Relaxed structures: P4/mbm Hf3Si2(100) on I-42m Cu2CdSiTe4(110)

4 cells of Hf3Si2(100) on 2 of Cu2CdSiTe4(110), with [001] along [1-11]; the film is strained by +2.7% and −2.5% in the plane and +0.1% along its normal. The learned potential PET-MAD placed the film on the substrate, for up to three pairs of terminations. DFT then relaxed up to 6 Å on each side of the interface, with the rest of the substrate held and the rest of the film rigid, and the same atoms of each slab alone.

The interface (12 Cd, 24 Cu, 48 Hf, 44 Si and 48 Te atoms), relaxed in r2SCAN+rVV10:
176
Lattice="7.3118 0 0 2.9308 13.9519 0 0 0 53.76" pbc="T T F"
Te 6.522 0.989 7.267
Te 4.332 7.965 7.267
Cu 4.304 0.522 8.082
Cu 2.113 7.498 8.082
Te 5.471 4.468 9.21
Te 3.28 11.444 9.21
Si 7.299 0.007 9.382
Si 5.109 6.983 9.382
Te 2.47 0.711 9.664
Te 7.591 7.687 9.664
Cd 3.101 3.408 10.085
Cd 8.223 10.384 10.085
Te 6.119 0.952 11.467
Cu 6.066 3.551 11.537
Te 3.928 7.928 11.467
Cu 3.876 10.527 11.537
Cu 1.588 6.955 11.749
Cu 6.71 13.931 11.749
Te 1.244 4.426 11.887
Te 6.366 11.402 11.887
Cd 0 0 13.845
Te 2.667 0.945 13.845
Si 2.561 3.488 13.845
Te 5.019 4.148 13.845
Cd 5.121 6.976 13.845
Te 7.789 7.921 13.845
Si 7.682 10.464 13.845
Te 2.829 11.124 13.845
Te 1.278 4.43 15.832
Te 6.399 11.405 15.832
Cu 3.656 0 16.008
Cu 6.216 3.488 16.008
Cu 1.465 6.976 16.008
Cu 4.026 10.464 16.008
Te 6.029 0.942 16.185
Te 3.839 7.918 16.185
Si 0 0 18.172
Te 2.458 0.66 18.172
Cd 2.561 3.488 18.172
Te 5.228 4.433 18.172
Si 5.121 6.976 18.172
Te 7.58 7.636 18.172
Cd 7.682 10.464 18.172
Te 3.037 11.409 18.172
Te 6.029 0.942 20.159
Te 3.839 7.918 20.159
Cu 3.656 0 20.335
Cu 6.216 3.488 20.335
Cu 1.465 6.976 20.335
Cu 4.026 10.464 20.335
Te 1.278 4.429 20.512
Te 6.399 11.405 20.512
Cd 0 0 22.499
Te 2.667 0.945 22.499
Si 2.561 3.488 22.499
Te 5.019 4.148 22.499
Cd 5.121 6.976 22.499
Te 7.789 7.921 22.499
Si 7.682 10.464 22.499
Te 2.829 11.124 22.499
Te 1.278 4.429 24.486
Te 6.399 11.405 24.486
Cu 3.656 0 24.662
Cu 6.216 3.488 24.662
Cu 1.465 6.976 24.662
Cu 4.026 10.464 24.662
Te 6.029 0.942 24.839
Te 3.839 7.918 24.839
Si 0 0 26.826
Te 2.458 0.66 26.826
Cd 2.561 3.488 26.826
Te 5.228 4.433 26.826
Si 5.121 6.976 26.826
Te 7.58 7.636 26.826
Cd 7.682 10.464 26.826
Te 3.037 11.409 26.826
Cu 1.728 6.686 28.726
Cu 6.319 3.343 28.845
Te 6.127 0.826 28.934
Te 3.989 7.856 28.924
Cu 3.983 10.476 28.991
Te 6.233 11.689 29.035
Te 1.343 4.211 29.142
Cu 3.545 0.481 29.173
Si 2.847 2.364 30.358
Te 4.821 4.011 30.936
Te 2.18 10.269 30.857
Si 7.383 11.499 31.285
Cd 4.789 6.885 31.558
Cd 4.837 0.363 31.841
Te 7.974 6.712 31.783
Te 4.292 13.44 31.906
Te 1.226 2.924 32.556
Cu 2.633 8.034 32.664
Te 4.781 9.913 32.746
Cu 4.857 2.74 33.109
Hf 2.997 5.126 33.41
Hf 9.687 11.956 33.386
Hf 6.468 5.003 33.49
Hf 6.281 12.138 33.541
Si 3.088 2.416 34.495
Si 6.625 2.439 34.529
Si 6.505 9.391 34.529
Hf 1.266 0.473 34.641
Si 2.536 9.403 34.553
Hf 8.258 7.318 34.739
Hf 4.585 7.447 34.682
Hf 4.978 0.416 34.844
Hf 1.116 3.934 35.789
Hf 4.741 3.921 35.835
Hf 4.431 10.821 35.793
Hf 8.075 10.939 35.843
Si 2.861 5.99 36.102
Si 6.462 5.965 36.107
Si 6.071 12.964 36.144
Si 9.838 12.953 36.11
Hf 3.022 1.615 37.046
Hf 6.766 1.6 37.06
Hf 2.733 8.573 37.06
Hf 6.343 8.575 37.068
Si 2.934 4.238 37.887
Si 6.6 4.231 37.888
Si 2.589 11.208 37.887
Si 6.234 11.214 37.896
Hf 4.659 6.306 38.22
Hf 8.308 6.319 38.197
Hf 4.295 13.286 38.228
Hf 7.953 13.295 38.219
Hf 1.184 2.823 39.321
Hf 4.84 2.823 39.321
Hf 4.477 9.799 39.321
Hf 8.133 9.799 39.321
Si 3.124 0.746 39.67
Si 6.78 0.746 39.67
Si 2.762 7.722 39.67
Si 6.418 7.722 39.67
Hf 2.886 5.093 40.532
Hf 6.542 5.093 40.532
Hf 6.18 12.069 40.532
Hf 9.835 12.069 40.532
Si 3.012 2.462 41.398
Si 6.668 2.462 41.398
Si 2.65 9.438 41.398
Si 6.306 9.438 41.398
Hf 1.298 0.371 41.73
Hf 4.954 0.371 41.73
Hf 4.591 7.347 41.73
Hf 8.247 7.347 41.73
Hf 1.122 3.879 42.813
Hf 4.778 3.879 42.813
Hf 4.416 10.855 42.813
Hf 8.071 10.855 42.813
Si 2.826 5.957 43.179
Si 6.482 5.957 43.179
Si 6.119 12.932 43.179
Si 9.775 12.932 43.179
Hf 3.074 1.601 43.971
Hf 6.729 1.601 43.971
Hf 2.711 8.577 43.971
Hf 6.367 8.577 43.971
Si 2.967 4.22 44.915
Si 6.623 4.22 44.915
Si 2.605 11.196 44.915
Si 6.261 11.196 44.915
Hf 4.643 6.332 45.251
Hf 8.299 6.332 45.251
Hf 4.28 13.309 45.251
Hf 7.936 13.309 45.251
Hf 1.217 2.698 46.171
Hf 4.873 2.698 46.171
Hf 4.51 9.674 46.171
Hf 8.166 9.674 46.171
Si 3.104 0.833 46.575
Si 6.76 0.833 46.575
Si 2.741 7.809 46.575
Si 6.397 7.809 46.575

The strained slab of P4/mbm Hf3Si2(100) alone (48 Hf and 32 Si atoms), relaxed in r2SCAN+rVV10:
80
Lattice="7.3118 0 0 2.9308 13.9519 0 0 0 25.92" pbc="T T F"
Hf 2.796 5.125 6.496
Hf 6.451 5.125 6.496
Hf 6.085 12.101 6.496
Hf 9.749 12.101 6.496
Si 2.99 2.499 7.217
Si 6.644 2.499 7.217
Si 2.627 9.475 7.217
Si 6.282 9.475 7.217
Hf 1.259 0.467 7.567
Hf 4.915 0.466 7.567
Hf 4.553 7.442 7.567
Hf 8.209 7.442 7.567
Hf 1.075 3.937 8.644
Hf 4.73 3.937 8.645
Hf 4.368 10.913 8.645
Hf 8.024 10.914 8.643
Si 2.792 6.013 8.991
Si 6.449 6.013 8.991
Si 6.085 12.989 8.991
Si 9.742 12.989 8.991
Hf 3.045 1.652 9.868
Hf 6.7 1.652 9.869
Hf 2.682 8.628 9.869
Hf 6.338 8.628 9.868
Si 2.911 4.269 10.738
Si 6.567 4.269 10.738
Si 2.548 11.245 10.738
Si 6.205 11.245 10.738
Hf 4.623 6.359 11.069
Hf 8.279 6.359 11.069
Hf 4.26 13.335 11.069
Hf 7.916 13.335 11.069
Hf 1.149 2.866 12.162
Hf 4.805 2.866 12.162
Hf 4.443 9.842 12.162
Hf 8.099 9.842 12.162
Si 3.09 0.789 12.511
Si 6.746 0.789 12.511
Si 2.728 7.765 12.511
Si 6.384 7.765 12.511
Hf 2.852 5.136 13.373
Hf 6.508 5.136 13.373
Hf 6.145 12.111 13.373
Hf 9.801 12.111 13.373
Si 2.978 2.505 14.238
Si 6.634 2.505 14.238
Si 2.616 9.481 14.238
Si 6.271 9.481 14.238
Hf 1.264 0.414 14.571
Hf 4.92 0.414 14.571
Hf 4.557 7.39 14.571
Hf 8.213 7.39 14.571
Hf 1.088 3.922 15.654
Hf 4.744 3.922 15.654
Hf 4.381 10.898 15.654
Hf 8.037 10.898 15.654
Si 2.792 6 16.02
Si 6.448 6 16.02
Si 6.085 12.976 16.02
Si 9.741 12.976 16.02
Hf 3.039 1.644 16.812
Hf 6.695 1.644 16.812
Hf 2.677 8.62 16.812
Hf 6.333 8.62 16.812
Si 2.933 4.263 17.756
Si 6.589 4.263 17.756
Si 2.571 11.239 17.756
Si 6.226 11.239 17.756
Hf 4.609 6.375 18.092
Hf 8.265 6.375 18.092
Hf 4.246 13.351 18.092
Hf 7.902 13.351 18.092
Hf 1.183 2.741 19.012
Hf 4.839 2.741 19.012
Hf 4.476 9.717 19.012
Hf 8.132 9.717 19.012
Si 3.069 0.876 19.416
Si 6.725 0.876 19.416
Si 2.707 7.852 19.416
Si 6.363 7.852 19.416

The interface (12 Cd, 24 Cu, 48 Hf, 44 Si and 48 Te atoms), relaxed in r2SCAN+rVV10:
176
Lattice="7.3118 0 0 2.9308 13.9519 0 0 0 53.76" pbc="T T F"
Te 6.522 0.989 7.295
Te 4.332 7.965 7.295
Cu 4.304 0.522 8.11
Cu 2.113 7.498 8.11
Te 5.471 4.468 9.238
Te 3.28 11.444 9.238
Si 7.299 0.007 9.409
Si 5.109 6.983 9.409
Te 2.47 0.711 9.691
Te 7.591 7.687 9.691
Cd 3.101 3.408 10.112
Cd 8.223 10.384 10.112
Te 6.119 0.952 11.494
Te 3.928 7.928 11.494
Cu 6.066 3.551 11.565
Cu 3.876 10.527 11.565
Cu 1.588 6.955 11.777
Cu 6.71 13.931 11.777
Te 1.244 4.426 11.915
Te 6.366 11.402 11.915
Cd 0 0 13.872
Te 2.667 0.945 13.872
Si 2.561 3.488 13.872
Te 5.019 4.148 13.872
Cd 5.121 6.976 13.872
Te 7.789 7.921 13.872
Si 7.682 10.464 13.872
Te 2.829 11.124 13.872
Te 1.278 4.43 15.859
Te 6.399 11.405 15.859
Cu 3.656 0 16.036
Cu 6.216 3.488 16.036
Cu 1.465 6.976 16.036
Cu 4.026 10.464 16.036
Te 6.029 0.942 16.212
Te 3.839 7.918 16.212
Si 0 0 18.199
Te 2.458 0.66 18.199
Cd 2.561 3.488 18.199
Te 5.228 4.433 18.199
Si 5.121 6.976 18.199
Te 7.58 7.636 18.199
Cd 7.682 10.464 18.199
Te 3.037 11.409 18.199
Te 6.029 0.942 20.186
Te 3.839 7.918 20.186
Cu 3.656 0 20.363
Cu 6.216 3.488 20.363
Cu 1.465 6.976 20.363
Cu 4.026 10.464 20.363
Te 1.278 4.429 20.539
Te 6.399 11.405 20.539
Cd 0 0 22.526
Te 2.667 0.945 22.526
Si 2.561 3.488 22.526
Te 5.019 4.148 22.526
Cd 5.121 6.976 22.526
Te 7.789 7.921 22.526
Si 7.682 10.464 22.526
Te 2.829 11.124 22.526
Te 1.278 4.429 24.513
Te 6.399 11.405 24.513
Cu 3.656 0 24.69
Cu 6.216 3.488 24.69
Cu 1.465 6.976 24.69
Cu 4.026 10.464 24.69
Te 6.029 0.942 24.866
Te 3.839 7.918 24.866
Si 0 0 26.853
Te 2.458 0.66 26.853
Cd 2.561 3.488 26.853
Te 5.228 4.433 26.853
Si 5.121 6.976 26.853
Te 7.58 7.636 26.853
Cd 7.682 10.464 26.853
Te 3.037 11.409 26.853
Cu 4.461 10.28 28.603
Te 5.887 0.869 28.785
Te 3.709 7.861 28.792
Cu 8.658 6.742 28.98
Cu 6.514 13.662 28.966
Cu 5.265 3.384 29.193
Te 1.168 4.213 29.183
Te 6.655 11.171 29.32
Si 3.325 3.441 30.394
Te 2.712 0.984 31.02
Cd 7.184 1.485 31.223
Te 8.053 7.709 31.296
Cd 4.599 7.554 31.432
Te 9.731 12.065 31.922
Si 7.855 10.199 31.965
Te 6.278 4.839 32.27
Te 5.741 11.567 32.597
Te 2.723 4.604 32.7
Cu 6.47 2.719 33.405
Cu 2.434 10.105 33.533
Hf 2.877 0.097 33.845
Hf 6.282 7.128 33.836
Hf 2.455 7.19 33.761
Hf 6.541 0.09 33.965
Si 4.402 9.065 34.149
Si 1.124 2.027 34.231
Si 4.542 2.011 34.231
Si 7.861 9.114 34.298
Hf 4.596 4.693 34.865
Hf 8.076 4.705 34.861
Hf 7.725 11.706 34.915
Hf 4.106 11.692 34.957
Si 4.348 7.284 35.796
Si 1.081 0.336 35.919
Si 4.712 0.329 35.91
Si 8.058 7.293 35.866
Hf 2.811 2.413 36.266
Hf 6.461 2.377 36.269
Hf 2.45 9.366 36.253
Hf 6.083 9.372 36.257
Hf 2.619 5.877 37.234
Hf 6.263 5.902 37.221
Hf 5.893 12.874 37.272
Hf 9.545 12.883 37.269
Si 0.896 3.845 37.616
Si 4.567 3.843 37.62
Si 4.183 10.823 37.634
Si 7.847 10.816 37.622
Hf 1.026 1.219 38.522
Hf 4.667 1.213 38.525
Hf 4.302 8.184 38.483
Hf 7.976 8.186 38.493
Si 4.436 5.573 39.352
Si 8.092 5.573 39.352
Si 4.074 12.549 39.352
Si 7.73 12.549 39.352
Hf 2.721 3.495 39.7
Hf 6.377 3.495 39.7
Hf 2.359 10.471 39.7
Hf 6.014 10.471 39.7
Hf 2.903 0.008 40.775
Hf 6.558 0.008 40.775
Hf 2.54 6.984 40.775
Hf 6.196 6.984 40.775
Si 0.962 2.084 41.124
Si 4.618 2.084 41.124
Si 4.255 9.06 41.124
Si 7.911 9.06 41.124
Hf 4.491 4.706 41.959
Hf 8.147 4.706 41.959
Hf 4.129 11.682 41.959
Hf 7.785 11.682 41.959
Si 1.077 0.357 42.839
Si 4.733 0.357 42.839
Si 4.37 7.333 42.839
Si 8.026 7.333 42.839
Hf 2.785 2.41 43.203
Hf 6.441 2.41 43.203
Hf 2.422 9.386 43.203
Hf 6.078 9.386 43.203
Hf 2.623 5.889 44.213
Hf 6.279 5.889 44.213
Hf 5.916 12.864 44.213
Hf 9.572 12.864 44.213
Si 0.891 3.829 44.569
Si 4.546 3.829 44.569
Si 4.184 10.805 44.569
Si 7.84 10.805 44.569
Hf 0.965 1.217 45.523
Hf 4.621 1.217 45.523
Hf 4.258 8.193 45.523
Hf 7.914 8.193 45.523
Si 4.505 5.527 46.284
Si 8.161 5.527 46.284
Si 4.143 12.503 46.284
Si 7.798 12.503 46.284
Hf 2.71 3.531 46.523
Hf 6.365 3.531 46.523
Hf 2.347 10.507 46.523
Hf 6.003 10.507 46.523

The strained slab of P4/mbm Hf3Si2(100) alone (48 Hf and 32 Si atoms), relaxed in r2SCAN+rVV10:
80
Lattice="7.3118 0 0 2.9308 13.9519 0 0 0 25.6" pbc="T T F"
Hf 6.54 0 6.469
Hf 2.521 6.976 6.47
Hf 6.18 6.972 6.474
Hf 5.817 13.947 6.475
Si 1.005 1.996 6.698
Si 4.658 1.996 6.699
Si 4.298 8.972 6.699
Si 7.951 8.973 6.699
Hf 4.452 4.67 7.514
Hf 8.11 4.671 7.515
Hf 4.088 11.646 7.513
Hf 7.749 11.646 7.514
Si 1.066 0.306 8.437
Si 4.724 0.306 8.437
Si 4.359 7.282 8.436
Si 8.017 7.283 8.437
Hf 2.798 2.382 8.766
Hf 6.454 2.384 8.769
Hf 2.436 9.359 8.769
Hf 6.091 9.358 8.769
Hf 2.596 5.878 9.831
Hf 6.251 5.88 9.828
Hf 5.889 12.856 9.829
Hf 9.545 12.854 9.83
Si 0.889 3.805 10.184
Si 4.543 3.806 10.184
Si 4.182 10.782 10.184
Si 7.837 10.782 10.184
Hf 1.012 1.192 11.06
Hf 4.671 1.192 11.061
Hf 4.306 8.167 11.06
Hf 7.963 8.168 11.061
Si 4.426 5.553 11.921
Si 8.082 5.553 11.921
Si 4.064 12.529 11.921
Si 7.719 12.529 11.921
Hf 2.711 3.475 12.269
Hf 6.367 3.475 12.269
Hf 2.348 10.45 12.269
Hf 6.004 10.45 12.269
Hf 2.53 6.963 13.344
Hf 6.186 6.963 13.344
Hf 5.823 13.939 13.344
Hf 9.479 13.939 13.344
Si 0.951 2.064 13.693
Si 4.607 2.064 13.693
Si 4.245 9.04 13.693
Si 7.901 9.04 13.693
Hf 4.481 4.686 14.528
Hf 8.137 4.686 14.528
Hf 4.118 11.662 14.528
Hf 7.774 11.662 14.528
Si 1.067 0.337 15.408
Si 4.723 0.337 15.408
Si 4.36 7.313 15.408
Si 8.016 7.313 15.408
Hf 2.775 2.39 15.772
Hf 6.43 2.39 15.772
Hf 2.412 9.366 15.772
Hf 6.068 9.366 15.772
Hf 2.612 5.868 16.782
Hf 6.268 5.868 16.782
Hf 5.906 12.844 16.782
Hf 9.562 12.844 16.782
Si 0.88 3.808 17.138
Si 4.536 3.808 17.138
Si 4.174 10.784 17.138
Si 7.829 10.784 17.138
Hf 0.955 1.197 18.092
Hf 4.61 1.197 18.092
Hf 4.248 8.173 18.092
Hf 7.904 8.173 18.092
Si 4.495 5.507 18.853
Si 8.15 5.507 18.853
Si 4.132 12.483 18.853
Si 7.788 12.483 18.853
Hf 2.699 3.511 19.093
Hf 6.355 3.511 19.093
Hf 2.337 10.487 19.093
Hf 5.992 10.487 19.093

The interface (12 Cd, 24 Cu, 48 Hf, 44 Si and 48 Te atoms), relaxed in r2SCAN+rVV10:
176
Lattice="7.3118 0 0 2.9308 13.9519 0 0 0 53.76" pbc="T T F"
Te 6.522 0.989 7.212
Te 4.332 7.965 7.212
Cu 4.304 0.522 8.027
Cu 2.113 7.498 8.027
Te 5.471 4.468 9.155
Te 3.28 11.444 9.155
Si 7.299 0.007 9.327
Si 5.109 6.983 9.327
Te 2.47 0.711 9.608
Te 7.591 7.687 9.608
Cd 3.101 3.408 10.03
Cd 8.223 10.384 10.03
Te 6.119 0.952 11.412
Te 3.928 7.928 11.412
Cu 6.066 3.551 11.482
Cu 3.876 10.527 11.482
Cu 1.588 6.955 11.694
Cu 6.71 13.931 11.694
Te 1.244 4.426 11.832
Te 6.366 11.402 11.832
Cd 0 0 13.789
Te 2.667 0.945 13.789
Si 2.561 3.488 13.789
Te 5.019 4.148 13.789
Cd 5.121 6.976 13.789
Te 7.789 7.921 13.789
Si 7.682 10.464 13.789
Te 2.829 11.124 13.789
Te 1.278 4.43 15.776
Te 6.399 11.405 15.776
Cu 3.656 0 15.953
Cu 6.216 3.488 15.953
Cu 1.465 6.976 15.953
Cu 4.026 10.464 15.953
Te 6.029 0.942 16.13
Te 3.839 7.918 16.13
Si 0 0 18.116
Te 2.458 0.66 18.116
Cd 2.561 3.488 18.116
Te 5.228 4.433 18.116
Si 5.121 6.976 18.116
Te 7.58 7.636 18.116
Cd 7.682 10.464 18.116
Te 3.037 11.409 18.116
Te 6.029 0.942 20.103
Te 3.839 7.918 20.103
Cu 3.656 0 20.28
Cu 6.216 3.488 20.28
Cu 1.465 6.976 20.28
Cu 4.026 10.464 20.28
Te 1.278 4.429 20.456
Te 6.399 11.405 20.456
Cd 0 0 22.443
Te 2.667 0.945 22.443
Si 2.561 3.488 22.443
Te 5.019 4.148 22.443
Cd 5.121 6.976 22.443
Te 7.789 7.921 22.443
Si 7.682 10.464 22.443
Te 2.829 11.124 22.443
Te 1.278 4.429 24.43
Te 6.399 11.405 24.43
Cu 3.656 0 24.607
Cu 6.216 3.488 24.607
Cu 1.465 6.976 24.607
Cu 4.026 10.464 24.607
Te 6.029 0.942 24.784
Te 3.839 7.918 24.784
Si 0 0 26.77
Te 2.458 0.66 26.77
Cd 2.561 3.488 26.77
Te 5.228 4.433 26.77
Si 5.121 6.976 26.77
Te 7.58 7.636 26.77
Cd 7.682 10.464 26.77
Te 3.037 11.409 26.77
Cu 1.583 6.682 28.701
Te 3.797 7.895 28.744
Cu 6.727 13.574 28.658
Te 5.968 0.874 28.802
Cu 6.333 3.436 28.866
Cu 3.902 10.491 29.032
Te 6.365 11.13 29.166
Te 1.416 4.228 29.265
Te 2.213 0.716 30.313
Te 7.813 7.709 30.753
Si 2.692 2.971 31.246
Te 5.126 4.025 31.173
Cd 5.051 7.191 31.162
Te 2.556 11.202 31.222
Si 7.363 10.134 31.464
Cd 6.455 0.313 31.681
Te 6.25 12.654 32.348
Te 8.159 5.218 32.891
Cu 4.338 5.521 33.185
Cu 3.846 12.451 33.227
Si 4.239 8.01 33.544
Si 0.939 1.047 33.63
Si 4.491 1.11 33.605
Si 7.881 8.151 33.557
Hf 6.325 3.047 33.858
Hf 2.613 3.074 33.939
Hf 2.375 10.004 33.905
Hf 5.978 10.087 33.898
Hf 2.454 6.607 34.996
Hf 6.181 6.606 34.979
Hf 5.758 13.552 35.031
Hf 9.395 13.598 35.032
Si 4.449 4.469 35.334
Si 7.786 11.448 35.35
Si 4.044 11.422 35.389
Si 8.068 4.412 35.489
Hf 0.837 1.859 36.226
Hf 4.583 1.873 36.214
Hf 4.211 8.84 36.199
Hf 7.857 8.858 36.218
Si 4.324 6.227 37.042
Si 7.974 6.236 37.077
Si 3.932 13.192 37.081
Si 7.61 13.181 37.088
Hf 2.618 4.147 37.413
Hf 6.238 4.163 37.423
Hf 5.901 11.118 37.392
Hf 9.552 11.119 37.437
Hf 2.785 0.659 38.483
Hf 6.431 0.657 38.497
Hf 2.425 7.638 38.489
Hf 6.079 7.636 38.485
Si 0.841 2.729 38.844
Si 4.497 2.729 38.844
Si 4.134 9.705 38.844
Si 7.79 9.705 38.844
Hf 4.373 5.359 39.706
Hf 8.028 5.359 39.706
Hf 4.01 12.334 39.706
Hf 7.666 12.334 39.706
Si 0.953 1.013 40.572
Si 4.609 1.013 40.572
Si 4.246 7.989 40.572
Si 7.902 7.989 40.572
Hf 2.668 3.092 40.917
Hf 6.324 3.092 40.917
Hf 2.305 10.068 40.917
Hf 5.961 10.068 40.917
Hf 2.485 6.582 41.978
Hf 6.141 6.582 41.978
Hf 5.778 13.557 41.978
Hf 9.434 13.557 41.978
Si 4.427 4.501 42.323
Si 8.083 4.501 42.323
Si 4.064 11.477 42.323
Si 7.72 11.477 42.323
Hf 0.897 1.872 43.195
Hf 4.553 1.872 43.195
Hf 4.19 8.848 43.195
Hf 7.846 8.848 43.195
Si 4.315 6.234 44.05
Si 7.971 6.234 44.05
Si 3.953 13.21 44.05
Si 7.609 13.21 44.05
Hf 2.59 4.161 44.398
Hf 6.246 4.161 44.398
Hf 5.883 11.137 44.398
Hf 9.539 11.137 44.398
Hf 2.794 0.645 45.446
Hf 6.45 0.645 45.446
Hf 2.431 7.621 45.446
Hf 6.087 7.621 45.446
Si 0.855 2.699 45.836
Si 4.511 2.699 45.836
Si 4.149 9.674 45.836
Si 7.804 9.674 45.836
Hf 4.332 5.315 46.574
Hf 7.987 5.315 46.574
Hf 3.969 12.291 46.574
Hf 7.625 12.291 46.574

The strained slab of P4/mbm Hf3Si2(100) alone (48 Hf and 32 Si atoms), relaxed in r2SCAN+rVV10:
80
Lattice="7.3118 0 0 2.9308 13.9519 0 0 0 25.92" pbc="T T F"
Si 0.958 0.98 6.448
Si 4.614 0.98 6.448
Si 4.251 7.955 6.448
Si 7.907 7.955 6.448
Hf 2.733 2.818 6.894
Hf 6.389 2.818 6.894
Hf 2.371 9.794 6.894
Hf 6.027 9.794 6.894
Hf 2.488 6.518 7.786
Hf 6.144 6.518 7.787
Hf 5.782 13.494 7.786
Hf 9.438 13.494 7.786
Si 4.481 4.374 8.145
Si 8.137 4.374 8.145
Si 4.119 11.35 8.145
Si 7.775 11.35 8.145
Hf 0.925 1.776 9.088
Hf 4.581 1.776 9.088
Hf 4.218 8.752 9.088
Hf 7.875 8.752 9.088
Si 4.349 6.111 9.887
Si 8.005 6.111 9.887
Si 3.986 13.087 9.887
Si 7.642 13.087 9.887
Hf 2.638 4.045 10.239
Hf 6.294 4.045 10.239
Hf 5.931 11.021 10.239
Hf 9.587 11.021 10.239
Hf 2.817 0.534 11.326
Hf 6.473 0.534 11.326
Hf 2.455 7.51 11.326
Hf 6.111 7.51 11.326
Si 0.875 2.627 11.687
Si 4.531 2.627 11.687
Si 4.168 9.603 11.687
Si 7.824 9.603 11.687
Hf 4.406 5.256 12.549
Hf 8.062 5.256 12.549
Hf 4.044 12.232 12.549
Hf 7.7 12.232 12.549
Si 0.987 0.911 13.415
Si 4.643 0.911 13.415
Si 4.28 7.887 13.415
Si 7.936 7.887 13.415
Hf 2.701 2.989 13.76
Hf 6.357 2.989 13.76
Hf 2.339 9.965 13.76
Hf 5.995 9.965 13.76
Hf 2.519 6.479 14.821
Hf 6.175 6.479 14.821
Hf 5.812 13.455 14.821
Hf 9.468 13.455 14.821
Si 4.46 4.398 15.166
Si 8.116 4.398 15.166
Si 4.098 11.374 15.166
Si 7.754 11.374 15.166
Hf 0.93 1.77 16.038
Hf 4.586 1.77 16.038
Hf 4.224 8.746 16.038
Hf 7.88 8.746 16.038
Si 4.349 6.132 16.893
Si 8.005 6.132 16.893
Si 3.986 13.108 16.893
Si 7.642 13.108 16.893
Hf 2.623 4.059 17.241
Hf 6.279 4.059 17.241
Hf 5.917 11.035 17.241
Hf 9.573 11.035 17.241
Hf 2.828 0.542 18.289
Hf 6.484 0.542 18.289
Hf 2.465 7.518 18.289
Hf 6.121 7.518 18.289
Si 0.889 2.596 18.679
Si 4.545 2.596 18.679
Si 4.182 9.572 18.679
Si 7.838 9.572 18.679
Hf 4.365 5.213 19.416
Hf 8.021 5.213 19.416
Hf 4.003 12.189 19.416
Hf 7.659 12.189 19.416
